Relaxed surfaces of Fe10Al6B (P-31m)

Miller indices refer to the conventional cell with roughly a = 7.0 Å, c = 4.8 Å. A slab's termination, or an adsorbate's site, needn't be the most stable one. Unless it was free, the lattice is the bulk crystal's, which may come from another functional.

A (2-1-11) slab (24 Al, 4 B and 40 Fe atoms, net moment 95.3 μB), relaxed in r2SCAN with the first 24 atoms held:
68
Lattice="8.5491 0 0 -0.3271 8.5428 0 0 0 24.8514" pbc="T T F"
Al 4.146 4.307 10.402
Fe 6.579 3.875 10.567
Fe 3.62 6.722 10.567
Al 6.054 6.29 10.733
Al 6.489 1.436 10.993
Al 1.187 6.54 10.993
Fe 7.912 8.221 11.219
Fe 2.287 0.322 11.889
Fe 0.234 2.298 11.889
B 2.305 2.394 11.99
Fe 7.895 5.242 11.99
Fe 4.936 8.09 11.99
Fe 4.375 2.491 12.091
Fe 2.322 4.467 12.091
Fe 4.919 5.111 12.761
Al 6.669 3.353 12.987
Al 3.095 6.792 12.987
Al 6.777 7.042 13.247
Fe 6.579 0.914 13.413
Fe 0.662 6.609 13.413
Al 0.463 0.482 13.578
Al 4.146 0.731 13.838
Al 0.572 4.171 13.838
Fe 2.322 2.413 14.065
Al 0.673 0.699 7.131
Fe 6.981 7.253 7.35
Al 6.583 1.21 7.401
Al 0.957 6.624 7.401
Al 3.643 3.785 7.684
Fe 3.125 1.324 7.871
Fe 1.203 3.174 7.871
Al 7.212 3.851 8.092
Al 3.572 7.354 8.092
Fe 5.329 5.537 8.558
Fe 5.246 2.505 8.992
Fe 2.303 5.338 8.992
B 7.908 8.216 9.031
Fe 7.921 6.149 9.223
Fe 5.841 8.151 9.223
Fe 8.41 1.754 9.433
Fe 1.431 8.471 9.433
Fe 2.345 2.436 9.926
Al 4.08 0.651 10.137
Al 0.495 4.102 10.137
Fe 4.823 3.084 14.696
Fe 2.897 4.938 14.696
B 4.937 5.13 14.73
Fe 7.887 2.294 14.938
Fe 6.994 5.098 14.921
Fe 4.827 7.184 14.921
Fe 1.991 7.969 14.938
Fe 7.612 7.909 15.602
Al 5.966 0.998 15.682
Al 0.769 6 15.682
Al 1.312 1.363 16.233
Fe 3.689 0.749 16.387
Fe 0.607 3.715 16.387
Al 3.185 3.31 16.75
Fe 5.105 5.304 16.688
Al 6.732 3.446 16.996
Al 3.186 6.859 16.996
Fe 7.454 5.846 17.248
Fe 5.556 7.672 17.248
Fe 7.696 1.168 17.37
Fe 0.873 7.735 17.37
B 7.469 7.76 17.842
Fe 5.234 1.613 17.944
Fe 1.412 5.292 17.944

A (21-31) slab (30 Al, 5 B and 50 Fe atoms, net moment 121 μB), relaxed in r2SCAN with the first 32 atoms held:
85
Lattice="8.5491 0 0 -2.3045 11.6305 0 0 0 24.372" pbc="T T F"
Fe 4.929 8.955 10.336
Al 5.844 1.238 10.359
B 0.327 1.759 10.684
Al 3.359 2.28 11.009
Fe 1.97 6.193 11.032
Fe -0.919 5.355 11.25
Fe 3.613 10.628 11.38
Fe 1.713 0.499 11.576
Al 6.786 7.92 11.607
Al 1.196 10.229 11.634
Fe 0.994 3.425 11.724
Fe 5.578 3.439 11.733
Al 3.072 8.266 11.823
Fe 4.859 6.366 11.881
Al 6.03 10.575 11.851
Fe 0.654 7.867 12.077
Fe 7.49 1.51 12.208
Fe 4.602 0.671 12.425
Al 3.212 4.585 12.448
B 6.245 5.106 12.774
Al 0.728 5.627 13.099
Fe -0.662 9.541 13.122
Fe 4.999 8.702 13.34
Fe 3.286 2.345 13.47
Al 0.868 1.946 13.724
Fe 7.63 3.846 13.666
Al 4.154 11.267 13.697
Fe 2.946 6.787 13.823
Fe 6.911 6.773 13.814
Al 5.703 2.292 13.94
Al 0.44 11.614 13.913
Fe 2.227 9.713 13.971
Al 3.201 1.485 7.327
Fe 0.403 3.589 7.342
Al 6.411 3.507 7.351
Fe 1.76 10.755 7.375
Al 2.882 4.224 7.576
Fe 4.868 5.865 7.571
Al 8.135 1.294 7.696
Fe 5.628 1.042 7.75
Fe 3.958 8.227 7.757
Fe -0.256 8.41 7.817
Fe -0.912 5.652 7.994
Fe 1.956 6.626 8.143
Al 6.124 9.739 8.078
Fe -0.671 11.468 8.423
B 0.629 9.947 8.769
Fe 4.593 2.827 8.889
Al 3.735 10.561 8.866
Fe 6.268 7.388 9.02
Fe 1.585 2.253 9.111
Al 0.886 4.65 9.489
Fe 2.062 8.748 9.535
Fe 3.709 0.117 9.642
Al 5.792 4.935 9.688
Al 3.87 6.848 9.681
Fe 8.136 0.114 9.796
Al 0.086 7.172 9.812
Fe 7.518 3.067 9.852
Fe 3.332 4.524 10.023
Fe -0.816 9.693 10.166
Fe 4.918 4.751 14.249
Fe -2.032 11.137 14.321
Al 0.643 7.96 14.609
Fe 2.349 4.385 14.896
B 3.328 8.421 15.042
Fe 4.815 7.094 15.213
Fe 4.648 0.424 15.25
Fe 7.446 1.33 15.405
Al 6.687 8.76 15.453
Fe 0.172 5.578 15.553
Fe 4.555 9.936 15.585
Fe 0.021 10.256 15.843
Fe 6.569 3.928 15.852
Fe 2.155 1.099 16.04
Al 4.098 2.757 15.973
Al 0.449 3.163 16.131
Al 2.377 6.734 16.367
Fe 4.346 5.125 16.541
Fe 2.211 9.54 16.452
Al 6.682 6.316 16.631
Al -2.122 11.357 16.81
B 1.378 11.395 16.838
Fe 0.142 7.929 16.985
Al 3.69 11.539 17.213
